Relaxed point defects in MgCs6Ge8 (Pa-3)

Each is one defect in a periodic cell, named by the atoms that it adds and removes. Nearby atoms may have rearranged, and its site needn't be the most stable one. Unless it was free, the lattice is the bulk crystal's, which may come from another functional.

One Ge vacancy (Cs24Ge31Mg4, charge +2), relaxed in r2SCAN:
59
Lattice="13.6933 0 0 0 13.6933 0 0 0 13.6933" pbc="T T T"
Mg 6.834 6.924 0.021
Ge 4.286 7.951 0.473
Cs 9.726 2.17 0.658
Cs 10.23 9.209 0.741
Ge 0.852 2.298 0.768
Ge 6.385 9.476 1.061
Ge 1.437 0.236 2.103
Cs 0.682 9.895 2.248
Ge 2.487 2.353 2.524
Cs 6.194 3.572 2.543
Ge 4.355 9.379 2.537
Ge 5.834 7.354 2.556
Cs 2.477 6.186 3.497
Cs 9.274 6.165 3.469
Cs 4.696 12.868 3.561
Cs 11.383 12.951 3.555
Ge 7.956 0.445 4.322
Ge 12.713 7.257 4.329
Ge 11.257 9.303 4.348
Ge 9.393 2.504 4.374
Cs 12.919 3.488 4.592
Cs 7.586 10.079 4.587
Ge 13.289 9.378 5.821
Ge 7.375 2.535 5.866
Cs 3.603 2.511 6.197
Cs 3.44 9.278 6.179
Ge 9.489 1.034 6.412
Ge 11.174 7.865 6.404
Mg 6.919 0.007 6.886
Mg 0.003 6.844 6.901
Ge 2.55 5.844 7.339
Ge 4.326 12.71 7.253
Cs 10.333 11.283 7.533
Cs 10.08 4.561 7.602
Ge 0.477 4.279 7.887
Ge 6.393 11.198 7.921
Cs 6.141 3.471 9.291
Cs 0.71 10.193 9.277
Ge 4.313 11.289 9.328
Ge 2.504 4.355 9.365
Ge 1.02 6.373 9.444
Ge 5.75 13.344 9.394
Cs 2.039 0.666 9.629
Cs 4.562 7.609 10.072
Cs 9.196 0.727 10.226
Cs 11.269 7.522 10.358
Ge 12.578 13.261 11.134
Ge 7.846 6.422 11.2
Ge 11.198 11.189 11.172
Cs 12.875 3.559 11.288
Ge 9.245 4.341 11.269
Cs 7.516 10.417 11.354
Ge 7.195 4.35 12.724
Ge 13.163 11.106 12.69
Cs 3.414 4.69 12.909
Cs 3.488 11.387 13.003
Ge 11.012 12.629 13.227
Ge 9.349 5.787 13.315
Mg 13.471 13.6 13.629

One Ge vacancy (Cs24Ge31Mg4, charge -2), loosely relaxed in r2SCAN:
59
Lattice="13.6933 0 0 0 13.6933 0 0 0 13.6933" pbc="T T T"
Mg 6.837 6.84 0.002
Mg 0.025 0.079 0.077
Ge 4.297 7.906 0.403
Cs 10.415 2.429 0.745
Cs 10.361 9.238 0.71
Ge 0.588 2.53 0.91
Ge 6.398 9.421 1.015
Ge 2.829 2.129 2.089
Cs 0.682 10.336 2.437
Cs 6.196 3.387 2.453
Ge 5.809 7.314 2.536
Ge 4.336 9.346 2.462
Ge 1.05 0.407 2.569
Cs 2.24 5.968 3.051
Cs 9.265 6.084 3.439
Cs 4.372 12.99 3.489
Cs 11.412 13.021 3.488
Cs 13.209 3.271 4.326
Ge 12.658 7.309 4.296
Ge 7.891 0.417 4.365
Ge 9.385 2.432 4.439
Ge 11.167 9.331 4.386
Cs 7.507 10.283 4.465
Ge 7.334 2.53 5.894
Ge 13.181 9.392 5.877
Cs 3.306 2.345 5.97
Cs 3.402 9.245 6.119
Ge 11.103 7.821 6.401
Ge 9.408 0.972 6.483
Mg 13.68 6.815 6.807
Mg 6.83 0 6.907
Ge 2.535 5.824 7.252
Ge 4.262 12.678 7.332
Cs 10.328 4.371 7.543
Cs 10.323 11.307 7.55
Ge 0.457 4.28 7.872
Ge 6.347 11.147 7.933
Cs 6.125 3.462 9.246
Ge 2.499 4.406 9.33
Cs 0.661 10.287 9.295
Ge 0.999 6.416 9.356
Ge 4.293 11.238 9.401
Ge 5.762 13.273 9.454
Cs 2.124 0.73 9.911
Cs 11.255 7.523 10.257
Cs 4.378 7.578 10.304
Cs 9.171 0.664 10.439
Ge 7.811 6.377 11.13
Ge 9.323 4.362 11.183
Ge 11.201 11.162 11.18
Ge 12.622 13.258 11.178
Cs 7.526 10.31 11.335
Cs 13.012 3.611 11.47
Ge 7.326 4.272 12.696
Ge 13.235 11.185 12.711
Cs 3.477 4.224 12.998
Ge 9.404 5.862 13.2
Ge 11.117 12.65 13.235
Cs 3.519 11.938 13.275

One Ge vacancy (Cs24Ge31Mg4, charge -1, atomic moments summing to 0.3 μB), relaxed in r2SCAN:
59
Lattice="13.6933 0 0 0 13.6933 0 0 0 13.6933" pbc="T T T"
Mg 0.03 0.112 0.05
Mg 6.834 6.846 0.004
Ge 4.292 7.905 0.412
Cs 10.397 2.449 0.735
Cs 10.353 9.239 0.703
Ge 0.591 2.577 0.907
Ge 6.387 9.419 1.008
Ge 2.725 2.186 2.163
Cs 0.687 10.31 2.438
Cs 6.208 3.403 2.467
Ge 5.814 7.314 2.531
Ge 4.337 9.34 2.475
Ge 1.104 0.388 2.56
Cs 2.27 6.011 3.1
Cs 9.262 6.11 3.449
Cs 11.414 13.015 3.498
Cs 4.415 12.937 3.569
Ge 12.677 7.314 4.287
Ge 7.875 0.419 4.359
Ge 9.37 2.435 4.414
Cs 13.118 3.277 4.354
Ge 11.179 9.332 4.379
Cs 7.539 10.242 4.469
Ge 7.331 2.532 5.883
Ge 13.192 9.387 5.878
Cs 3.341 2.392 5.986
Cs 3.415 9.217 6.141
Ge 11.115 7.817 6.387
Ge 9.405 0.972 6.458
Mg 13.68 6.809 6.801
Mg 6.835 0.005 6.913
Ge 2.537 5.825 7.253
Ge 4.263 12.691 7.342
Cs 10.316 4.379 7.547
Cs 10.319 11.292 7.571
Ge 0.465 4.264 7.846
Ge 6.343 11.158 7.924
Cs 6.132 3.489 9.222
Ge 2.502 4.387 9.313
Ge 0.988 6.39 9.347
Cs 0.662 10.271 9.308
Ge 4.295 11.233 9.394
Ge 5.762 13.271 9.451
Cs 2.104 0.737 9.853
Cs 11.248 7.527 10.261
Cs 4.384 7.578 10.284
Cs 9.201 0.676 10.398
Ge 7.797 6.367 11.144
Ge 9.314 4.362 11.196
Ge 11.218 11.181 11.221
Ge 12.637 13.274 11.192
Cs 7.545 10.294 11.314
Cs 13.007 3.605 11.427
Ge 7.317 4.275 12.714
Ge 13.246 11.209 12.743
Cs 3.468 4.331 12.964
Ge 9.39 5.856 13.216
Cs 3.484 11.667 13.194
Ge 11.13 12.682 13.261

One interstitial Mg atom (Cs24Ge32Mg5, charge +2), relaxed in r2SCAN:
61
Lattice="13.6933 0 0 0 13.6933 0 0 0 13.6933" pbc="T T T"
Ge 2.212 1.308 0.198
Mg 6.904 6.882 0.192
Ge 4.413 7.996 0.387
Cs 8.023 0.833 0.46
Mg 11.266 3.44 0.476
Ge 9.194 5.171 0.535
Cs 10.49 8.953 0.737
Ge 0.151 2.76 0.86
Ge 6.535 9.53 0.951
Ge 2.2 2.754 2.3
Ge 4.423 9.604 2.315
Ge 0.805 0.677 2.366
Cs 0.684 10.355 2.423
Ge 5.841 7.572 2.618
Cs 5.946 3.825 2.672
Cs 2.36 6.382 3.316
Cs 11.201 13.074 3.322
Cs 4.214 13.189 3.402
Cs 9.024 6.335 4.057
Ge 7.675 0.659 4.217
Ge 9.296 2.581 4.161
Ge 12.673 7.321 4.311
Cs 12.915 3.488 4.448
Cs 7.633 10.496 4.385
Ge 11.268 9.391 4.459
Ge 7.409 2.714 5.85
Ge 13.391 9.413 5.808
Cs 3.46 2.473 6.038
Cs 3.674 9.29 6.065
Ge 9.432 1.038 6.164
Ge 11.311 7.922 6.509
Mg 6.916 0.095 6.811
Mg 0.178 6.896 6.804
Ge 2.748 5.901 7.212
Ge 4.428 12.727 7.286
Cs 10.485 11.379 7.48
Cs 10.417 4.419 7.564
Ge 0.664 4.353 7.732
Ge 6.557 11.219 7.845
Ge 2.712 4.348 9.192
Cs 0.861 10.314 9.19
Cs 6.288 3.378 9.338
Ge 4.512 11.234 9.303
Ge 1.25 6.378 9.351
Ge 5.969 13.285 9.396
Cs 9.467 0.64 10.013
Cs 2.45 0.668 10.015
Cs 4.756 7.531 10.115
Cs 11.689 7.548 10.32
Cs 13.182 3.19 10.87
Ge 12.74 13.103 11.043
Ge 11.251 11.1 11.128
Cs 7.665 10.336 11.271
Ge 9.537 3.885 11.908
Ge 8.728 6.246 11.894
Ge 13.195 11.111 12.716
Ge 7.233 4.228 12.849
Cs 3.128 4.779 12.885
Cs 3.377 11.418 12.895
Ge 11.043 12.646 13.091
Mg 13.476 0.055 13.588

One interstitial Mg atom (Cs24Ge32Mg5, charge +1, atomic moments summing to 0.3 μB), relaxed in r2SCAN:
61
Lattice="13.6933 0 0 0 13.6933 0 0 0 13.6933" pbc="T T T"
Ge 9.385 5.454 0.122
Mg 6.92 6.868 0.138
Ge 2.418 1.178 0.319
Cs 7.869 0.74 0.386
Ge 4.41 7.959 0.423
Mg 11.022 3.203 0.621
Cs 10.453 9.099 0.706
Ge 0.273 2.685 0.898
Ge 6.509 9.523 0.928
Ge 0.909 0.618 2.431
Ge 2.341 2.675 2.357
Ge 4.434 9.564 2.357
Cs 0.709 10.378 2.431
Ge 5.896 7.554 2.608
Cs 6.014 3.813 2.68
Cs 11.208 13.196 3.227
Cs 2.387 6.332 3.315
Cs 4.259 13.148 3.448
Cs 9.18 6.277 3.792
Ge 7.695 0.652 4.226
Ge 9.277 2.601 4.21
Ge 12.713 7.339 4.305
Cs 12.936 3.458 4.417
Ge 11.294 9.407 4.416
Cs 7.652 10.47 4.385
Ge 13.377 9.422 5.825
Ge 7.381 2.677 5.902
Cs 3.442 2.467 6.09
Cs 3.666 9.278 6.103
Ge 9.437 1.029 6.182
Ge 11.274 7.923 6.457
Mg 6.908 0.093 6.83
Mg 0.134 6.895 6.827
Ge 2.696 5.9 7.256
Ge 4.407 12.743 7.333
Cs 10.488 11.383 7.463
Cs 10.347 4.448 7.582
Ge 0.604 4.356 7.793
Ge 6.537 11.224 7.838
Cs 0.838 10.32 9.224
Ge 2.646 4.375 9.257
Ge 4.51 11.222 9.328
Cs 6.27 3.413 9.362
Ge 1.189 6.416 9.38
Ge 5.974 13.271 9.425
Cs 9.49 0.671 9.996
Cs 2.462 0.708 10.126
Cs 4.73 7.498 10.167
Cs 11.547 7.529 10.354
Cs 13.136 3.339 11.043
Ge 11.262 11.166 11.128
Ge 12.763 13.17 11.058
Cs 7.671 10.28 11.224
Ge 8.354 6.221 11.501
Ge 9.447 3.953 11.728
Ge 13.204 11.162 12.72
Ge 7.235 4.25 12.89
Cs 3.398 11.371 12.92
Cs 3.269 4.637 12.952
Ge 11.084 12.742 13.089
Mg 13.584 0.09 13.608

One interstitial Ge atom (Cs24Ge33Mg4, charge +2), relaxed in r2SCAN:
61
Lattice="13.6933 0 0 0 13.6933 0 0 0 13.6933" pbc="T T T"
Ge 4.345 7.963 0.44
Cs 9.892 2.249 0.734
Cs 10.216 9.305 0.744
Ge 6.425 9.495 1.056
Ge 0.254 2.069 1.49
Ge 1.751 13.448 1.744
Cs 0.695 9.752 2.101
Ge 2.803 2.197 2.169
Cs 6.304 3.6 2.503
Ge 5.875 7.36 2.532
Ge 4.381 9.38 2.504
Cs 9.337 6.235 3.416
Cs 2.535 6.138 3.532
Cs 4.869 12.84 3.519
Cs 11.433 13.044 3.641
Ge 1.109 1.11 3.696
Ge 12.776 7.34 4.325
Ge 11.299 9.371 4.328
Ge 8.005 0.484 4.366
Ge 9.333 2.603 4.425
Cs 7.636 10.06 4.59
Cs 12.668 3.741 4.843
Ge 13.324 9.468 5.796
Ge 7.276 2.558 5.861
Cs 3.447 9.337 6.115
Cs 3.556 2.545 6.214
Ge 11.219 7.926 6.387
Ge 9.462 1.172 6.479
Mg 6.929 0.041 6.898
Mg 0.048 6.945 6.925
Ge 4.349 12.736 7.227
Ge 2.576 5.909 7.326
Cs 10.367 11.375 7.507
Cs 9.818 4.766 7.629
Ge 6.416 11.207 7.869
Ge 0.489 4.388 7.951
Cs 0.75 10.272 9.196
Ge 4.33 11.269 9.263
Cs 6.14 3.41 9.353
Ge 2.556 4.439 9.363
Ge 5.772 13.311 9.389
Ge 1.108 6.483 9.468
Cs 2.113 0.705 9.642
Cs 4.646 7.634 9.996
Cs 9.179 0.774 10.26
Cs 11.361 7.531 10.373
Ge 12.577 13.211 10.995
Ge 11.136 11.163 11.141
Ge 7.911 6.405 11.175
Cs 13.014 3.54 11.332
Ge 9.362 4.357 11.294
Cs 7.511 10.376 11.288
Ge 13.159 11.076 12.559
Ge 7.312 4.354 12.742
Cs 3.575 4.766 12.842
Cs 3.586 11.345 12.88
Ge 11.002 12.677 13.121
Ge 9.428 5.852 13.305
Mg 13.465 13.546 13.475
Ge 2.208 1.423 13.573
Mg 6.902 6.949 13.691

One interstitial Ge atom (Cs24Ge33Mg4, charge -2), relaxed in r2SCAN:
61
Lattice="13.6933 0 0 0 13.6933 0 0 0 13.6933" pbc="T T T"
Mg 6.831 6.878 0.096
Ge 4.328 8.061 0.472
Cs 10.293 2.407 0.761
Cs 10.307 9.257 0.787
Ge 3.26 0.944 0.99
Ge 0.502 2.635 0.998
Ge 6.478 9.454 1.13
Cs 6.111 3.094 2.402
Cs 0.774 10.342 2.393
Ge 1.133 0.483 2.561
Ge 5.795 7.327 2.591
Ge 4.422 9.44 2.558
Ge 2.434 2.652 2.689
Cs 2.358 6.226 3.387
Cs 9.207 6.128 3.493
Cs 11.46 13.067 3.49
Cs 4.437 12.972 3.711
Ge 12.65 7.37 4.304
Ge 7.941 0.436 4.439
Cs 13.07 3.398 4.393
Ge 11.183 9.403 4.4
Ge 9.382 2.49 4.478
Cs 7.583 10.267 4.533
Ge 13.222 9.447 5.861
Ge 7.361 2.54 5.976
Cs 3.508 2.546 6.197
Cs 3.429 9.287 6.157
Ge 11.124 7.904 6.418
Ge 9.479 1.017 6.517
Mg 13.667 6.885 6.843
Mg 6.926 13.685 6.984
Ge 2.498 5.956 7.317
Ge 4.38 12.687 7.328
Cs 10.259 4.467 7.628
Cs 10.399 11.342 7.665
Ge 0.467 4.331 7.856
Ge 6.431 11.115 7.902
Ge 4.34 11.159 9.309
Cs 1.831 0.66 9.389
Ge 2.479 4.445 9.359
Ge 0.934 6.419 9.412
Cs 0.673 10.183 9.364
Ge 5.813 13.166 9.503
Cs 5.975 3.232 9.57
Cs 4.376 7.55 10.296
Cs 9.242 0.643 10.45
Cs 11.233 7.512 10.393
Ge 12.59 13.019 11.081
Ge 7.746 6.342 11.224
Ge 9.272 4.346 11.281
Cs 13.018 3.487 11.402
Cs 7.447 10.227 11.376
Ge 11.024 11.056 11.367
Ge 1.93 1.669 12.654
Ge 13.194 11.064 12.706
Ge 7.31 4.293 12.85
Cs 3.609 11.714 12.913
Cs 3.439 4.648 13.166
Ge 9.382 5.875 13.274
Ge 11.205 12.687 13.295
Mg 0.171 13.689 13.561

One interstitial Ge atom (Cs24Ge33Mg4, charge -4), loosely relaxed in r2SCAN:
61
Lattice="13.6933 0 0 0 13.6933 0 0 0 13.6933" pbc="T T T"
Mg 0.109 0.441 0.124
Ge 4.598 7.83 0.222
Ge 2.784 0.839 0.797
Cs 10.025 2.119 0.772
Cs 11.035 8.907 0.759
Ge 13.689 3.063 0.874
Ge 12.212 5.165 0.973
Ge 6.633 9.243 1.002
Ge 2.157 2.85 2.227
Cs 5.971 3.24 2.25
Cs 1.771 6.402 2.327
Ge 5.905 7.069 2.342
Ge 4.486 9.165 2.389
Cs 0.821 10.711 2.541
Ge 1.09 0.654 2.76
Cs 9.439 6.083 3.305
Cs 4.545 12.811 3.57
Cs 11.429 13.195 3.652
Ge 12.746 7.632 4.34
Ge 7.907 0.293 4.438
Cs 12.861 3.616 4.411
Ge 9.187 2.455 4.476
Ge 11.222 9.6 4.451
Cs 7.57 9.992 4.452
Ge 7.044 2.412 5.78
Cs 3.049 2.378 5.911
Cs 3.352 9.148 6.023
Ge 13.154 9.663 6.063
Ge 11.102 8.03 6.416
Ge 9.219 1.115 6.603
Mg 13.643 6.988 6.834
Mg 6.762 13.601 6.933
Ge 2.434 5.817 7.19
Ge 4.213 12.689 7.455
Cs 9.843 4.687 7.554
Cs 10.233 11.423 7.724
Ge 0.259 4.417 7.819
Ge 6.26 11.01 7.815
Cs 5.985 3.186 9.228
Ge 2.344 4.328 9.217
Ge 1.003 6.447 9.35
Cs 0.695 10.299 9.377
Ge 4.307 11.089 9.389
Ge 5.885 13.03 9.5
Cs 4.443 7.467 10.14
Cs 11.26 7.481 10.436
Cs 2.383 0.68 10.458
Cs 9.189 0.699 10.615
Ge 7.536 6.057 10.865
Cs 12.857 3.568 11.221
Ge 9.432 4.412 11.168
Cs 7.657 10.061 11.303
Ge 12.659 13.321 11.28
Ge 11.334 11.154 11.377
Ge 7.42 4.096 12.611
Ge 13.504 11.319 12.709
Cs 3.483 4.355 12.856
Cs 3.68 11.356 13.107
Ge 10.004 5.541 13.365
Mg 7.399 6.724 13.526
Ge 11.363 12.589 13.459

One interstitial Ge atom (Cs24Ge33Mg4, charge +1, atomic moments summing to 0.4 μB), relaxed in r2SCAN:
61
Lattice="13.6933 0 0 0 13.6933 0 0 0 13.6933" pbc="T T T"
Mg 6.894 6.934 0.003
Ge 4.338 7.963 0.442
Cs 9.941 2.222 0.724
Cs 10.217 9.311 0.724
Ge 6.425 9.486 1.051
Ge 0.157 2 1.523
Ge 1.594 13.437 1.787
Ge 2.646 2.436 2.112
Cs 0.691 9.779 2.099
Cs 6.254 3.542 2.47
Ge 5.87 7.349 2.532
Ge 4.39 9.379 2.512
Cs 9.33 6.223 3.414
Cs 2.505 6.122 3.507
Cs 4.794 12.923 3.472
Cs 11.589 13.082 3.592
Ge 1.262 1.134 3.778
Ge 8.03 0.471 4.348
Ge 12.767 7.331 4.324
Ge 11.297 9.369 4.318
Ge 9.347 2.599 4.401
Cs 7.634 10.117 4.558
Cs 12.727 3.693 4.817
Ge 7.298 2.56 5.845
Ge 13.318 9.461 5.79
Cs 3.434 9.344 6.12
Cs 3.564 2.574 6.232
Ge 11.207 7.93 6.383
Ge 9.478 1.169 6.457
Mg 6.93 0.046 6.87
Mg 0.032 6.943 6.926
Ge 4.355 12.748 7.229
Ge 2.546 5.917 7.34
Cs 10.386 11.4 7.453
Cs 9.932 4.714 7.631
Ge 6.426 11.212 7.86
Ge 0.454 4.404 7.999
Cs 0.738 10.288 9.196
Cs 6.15 3.417 9.346
Ge 4.345 11.282 9.267
Ge 2.542 4.457 9.384
Ge 5.803 13.317 9.38
Ge 1.097 6.506 9.487
Cs 2.153 0.719 9.73
Cs 4.614 7.635 10.066
Cs 9.225 0.762 10.243
Cs 11.369 7.54 10.391
Ge 12.601 13.145 10.96
Ge 11.086 11.164 11.068
Ge 7.92 6.404 11.179
Ge 9.377 4.357 11.292
Cs 7.495 10.39 11.3
Cs 13.073 3.515 11.452
Ge 13.089 11.021 12.549
Ge 7.322 4.344 12.738
Cs 3.554 4.698 12.897
Cs 3.508 11.382 12.915
Ge 11.007 12.639 13.081
Ge 9.431 5.846 13.308
Mg 13.512 13.523 13.438
Ge 2.252 1.35 13.591

One interstitial Ge atom (Cs24Ge33Mg4, charge -1, atomic moments summing to 0.4 μB), relaxed in r2SCAN:
61
Lattice="13.6933 0 0 0 13.6933 0 0 0 13.6933" pbc="T T T"
Mg 6.848 6.883 0.084
Ge 4.34 8.041 0.459
Cs 10.203 2.399 0.768
Cs 10.328 9.238 0.797
Ge 3.314 0.898 0.966
Ge 0.37 2.608 1.02
Ge 6.482 9.441 1.132
Cs 6.132 3.11 2.4
Cs 0.77 10.277 2.402
Ge 1.165 0.466 2.538
Ge 2.396 2.627 2.597
Ge 5.795 7.305 2.579
Ge 4.418 9.411 2.552
Cs 2.369 6.233 3.385
Cs 9.191 6.138 3.52
Cs 11.445 13.076 3.526
Cs 4.486 12.924 3.714
Ge 12.661 7.375 4.305
Ge 7.943 0.427 4.444
Cs 13.036 3.441 4.407
Ge 11.201 9.414 4.406
Ge 9.382 2.486 4.483
Cs 7.581 10.238 4.55
Ge 13.236 9.444 5.875
Ge 7.356 2.536 5.969
Cs 3.546 2.561 6.158
Cs 3.448 9.277 6.166
Ge 11.132 7.905 6.416
Ge 9.473 1.021 6.527
Mg 13.667 6.878 6.848
Mg 6.921 13.687 6.989
Ge 2.503 5.937 7.305
Ge 4.37 12.688 7.325
Cs 10.232 4.478 7.623
Cs 10.37 11.332 7.653
Ge 0.468 4.319 7.851
Ge 6.418 11.125 7.918
Ge 2.491 4.433 9.337
Ge 4.328 11.179 9.325
Cs 1.874 0.672 9.393
Ge 0.95 6.407 9.408
Cs 0.682 10.193 9.371
Cs 6.035 3.28 9.502
Ge 5.794 13.192 9.5
Cs 4.423 7.563 10.23
Cs 11.231 7.517 10.362
Cs 9.215 0.659 10.452
Ge 7.763 6.354 11.21
Ge 12.62 13.113 11.152
Ge 9.277 4.348 11.276
Ge 11.107 11.104 11.347
Cs 12.975 3.535 11.375
Cs 7.485 10.247 11.373
Ge 13.211 11.096 12.742
Ge 1.882 1.697 12.775
Ge 7.303 4.304 12.826
Cs 3.613 11.599 12.945
Cs 3.464 4.683 13.077
Ge 9.387 5.875 13.269
Ge 11.159 12.682 13.309
Mg 0.056 13.651 13.69

One interstitial Ge atom (Cs24Ge33Mg4, charge -3, atomic moments summing to 0.4 μB), loosely relaxed in r2SCAN:
61
Lattice="13.6933 0 0 0 13.6933 0 0 0 13.6933" pbc="T T T"
Mg 0.081 0.432 0.1
Ge 4.567 7.853 0.235
Ge 2.751 0.88 0.786
Cs 10.01 2.126 0.793
Ge 13.644 3.068 0.836
Cs 10.949 8.904 0.755
Ge 12.201 5.21 0.859
Ge 6.62 9.279 1.04
Ge 2.099 2.874 2.218
Cs 5.901 3.283 2.329
Cs 1.737 6.445 2.289
Ge 5.845 7.129 2.428
Ge 4.454 9.221 2.36
Cs 0.784 10.731 2.548
Ge 1.054 0.666 2.739
Cs 9.421 6.1 3.315
Cs 4.535 12.839 3.545
Cs 11.4 13.198 3.65
Ge 12.724 7.587 4.336
Ge 7.882 0.348 4.436
Cs 12.84 3.632 4.372
Ge 9.181 2.495 4.495
Ge 11.234 9.58 4.465
Cs 7.594 10.068 4.472
Ge 7.056 2.446 5.829
Cs 3.055 2.355 5.888
Cs 3.405 9.138 6.011
Ge 13.207 9.608 6.024
Ge 11.132 8.011 6.436
Ge 9.233 1.113 6.598
Mg 13.691 6.961 6.823
Mg 6.773 13.614 6.945
Ge 2.502 5.808 7.172
Ge 4.241 12.645 7.438
Cs 9.969 4.655 7.553
Cs 10.303 11.412 7.714
Ge 0.34 4.389 7.785
Ge 6.327 11.022 7.855
Ge 2.422 4.298 9.186
Cs 6.067 3.238 9.287
Ge 1.073 6.41 9.337
Cs 0.723 10.266 9.372
Ge 4.337 11.062 9.387
Ge 5.865 13.046 9.511
Cs 4.517 7.424 10.135
Cs 2.378 0.657 10.387
Cs 11.436 7.424 10.538
Cs 9.205 0.59 10.588
Ge 7.77 6.171 11.007
Cs 12.879 3.484 11.132
Ge 9.373 4.265 11.166
Cs 7.678 10.074 11.32
Ge 12.671 13.271 11.253
Ge 11.335 11.115 11.363
Ge 7.39 4.144 12.687
Ge 13.483 11.284 12.721
Cs 3.355 4.352 12.845
Cs 3.635 11.394 13.08
Ge 9.739 5.596 13.282
Ge 11.34 12.581 13.428
Mg 7.169 6.739 13.642

Cs in place of one Ge atom (Cs25Ge31Mg4, charge +1, atomic moments summing to 0.6 μB), relaxed in r2SCAN:
60
Lattice="13.6933 0 0 0 13.6933 0 0 0 13.6933" pbc="T T T"
Mg 6.777 6.829 0.091
Ge 4.28 7.847 0.633
Cs 10.104 2.283 0.718
Ge 0.582 2.4 0.744
Cs 10.237 9.152 0.823
Ge 6.347 9.458 1.078
Ge 1.36 0.354 2.171
Ge 2.579 2.521 2.219
Cs 6.192 3.584 2.501
Cs 0.747 10.257 2.54
Ge 4.379 9.363 2.636
Ge 5.93 7.39 2.668
Cs 4.621 12.999 3.395
Cs 11.452 12.985 3.484
Cs 9.312 6.12 3.595
Cs 2.609 6.113 3.691
Ge 7.957 0.471 4.321
Cs 13.158 3.317 4.295
Ge 9.493 2.453 4.398
Ge 12.799 7.246 4.383
Ge 11.33 9.288 4.462
Cs 7.601 10.247 4.628
Ge 7.454 2.589 5.847
Cs 3.62 2.512 6.002
Ge 13.352 9.315 5.96
Cs 3.55 9.214 6.309
Ge 9.491 0.979 6.436
Ge 11.235 7.798 6.477
Mg 6.904 0.09 6.889
Mg 0.056 6.73 6.938
Ge 4.367 12.67 7.171
Cs 10.35 4.385 7.588
Ge 2.622 5.78 7.583
Cs 10.434 11.29 7.604
Ge 0.567 4.144 7.857
Ge 6.449 11.356 8.102
Cs 1.622 0.477 8.977
Cs 6.174 3.717 9.098
Ge 4.256 11.38 9.348
Cs 0.689 9.997 9.434
Ge 5.552 13.543 9.372
Ge 0.879 6.173 9.531
Ge 2.443 4.201 9.552
Cs 9.1 0.603 10.33
Cs 11.162 7.434 10.342
Cs 4.424 7.496 10.408
Cs 12.753 3.11 11.136
Ge 12.624 13.013 11.125
Ge 9.221 4.324 11.264
Ge 7.798 6.393 11.253
Ge 11.124 11.012 11.274
Cs 7.462 10.354 11.425
Cs 4.003 2.018 12.44
Ge 7.156 4.269 12.7
Ge 13.124 10.994 12.792
Cs 3.287 11.258 13.074
Ge 11.048 12.592 13.226
Cs 1.529 5.707 13.291
Ge 9.287 5.729 13.351
Mg 13.585 13.595 13.633

Cs in place of one Ge atom (Cs25Ge31Mg4, charge +3), relaxed in r2SCAN:
60
Lattice="13.6933 0 0 0 13.6933 0 0 0 13.6933" pbc="T T T"
Mg 6.684 6.941 0.127
Cs 9.616 2.11 0.668
Ge 4.215 8.015 0.671
Ge 0.663 2.296 0.79
Cs 10.137 9.116 0.849
Ge 6.311 9.552 1.174
Ge 1.684 0.228 1.791
Ge 2.506 2.418 2.34
Cs 0.652 9.844 2.36
Cs 6.21 3.688 2.568
Ge 5.832 7.437 2.698
Ge 4.33 9.444 2.718
Cs 4.792 12.929 3.46
Cs 11.375 12.867 3.519
Cs 9.23 6.161 3.694
Cs 2.56 6.197 3.77
Ge 8.014 0.491 4.279
Ge 9.537 2.482 4.349
Cs 13.019 3.452 4.502
Ge 12.733 7.159 4.475
Ge 11.309 9.225 4.517
Cs 7.608 10.142 4.709
Ge 7.515 2.588 5.825
Ge 13.377 9.275 5.947
Cs 3.741 2.537 6.148
Cs 3.513 9.272 6.339
Ge 9.563 1 6.382
Ge 11.247 7.803 6.585
Mg 6.971 0.071 6.834
Mg 0.062 6.732 7.03
Ge 4.382 12.705 7.138
Ge 2.638 5.774 7.603
Cs 10.406 11.258 7.614
Cs 10.321 4.41 7.659
Ge 0.579 4.137 7.896
Ge 6.43 11.342 8.061
Cs 1.496 0.434 8.86
Cs 6.248 4.041 8.918
Ge 5.644 13.584 9.272
Cs 0.689 9.972 9.442
Ge 4.255 11.483 9.35
Ge 2.497 4.134 9.526
Ge 0.958 6.131 9.607
Cs 9.137 0.7 10.184
Cs 4.482 7.678 10.288
Cs 11.198 7.406 10.487
Ge 12.527 13.089 11.114
Cs 12.676 3.282 11.208
Ge 9.059 4.338 11.332
Ge 7.783 6.505 11.328
Ge 11.108 11.042 11.264
Cs 7.431 10.488 11.469
Cs 4.378 1.79 12.016
Ge 6.911 4.395 12.664
Ge 13.077 11.002 12.77
Cs 3.285 11.243 13.048
Cs 2.481 5.296 13.096
Ge 10.957 12.598 13.233
Ge 9.111 5.659 13.47
Mg 13.448 13.535 13.576
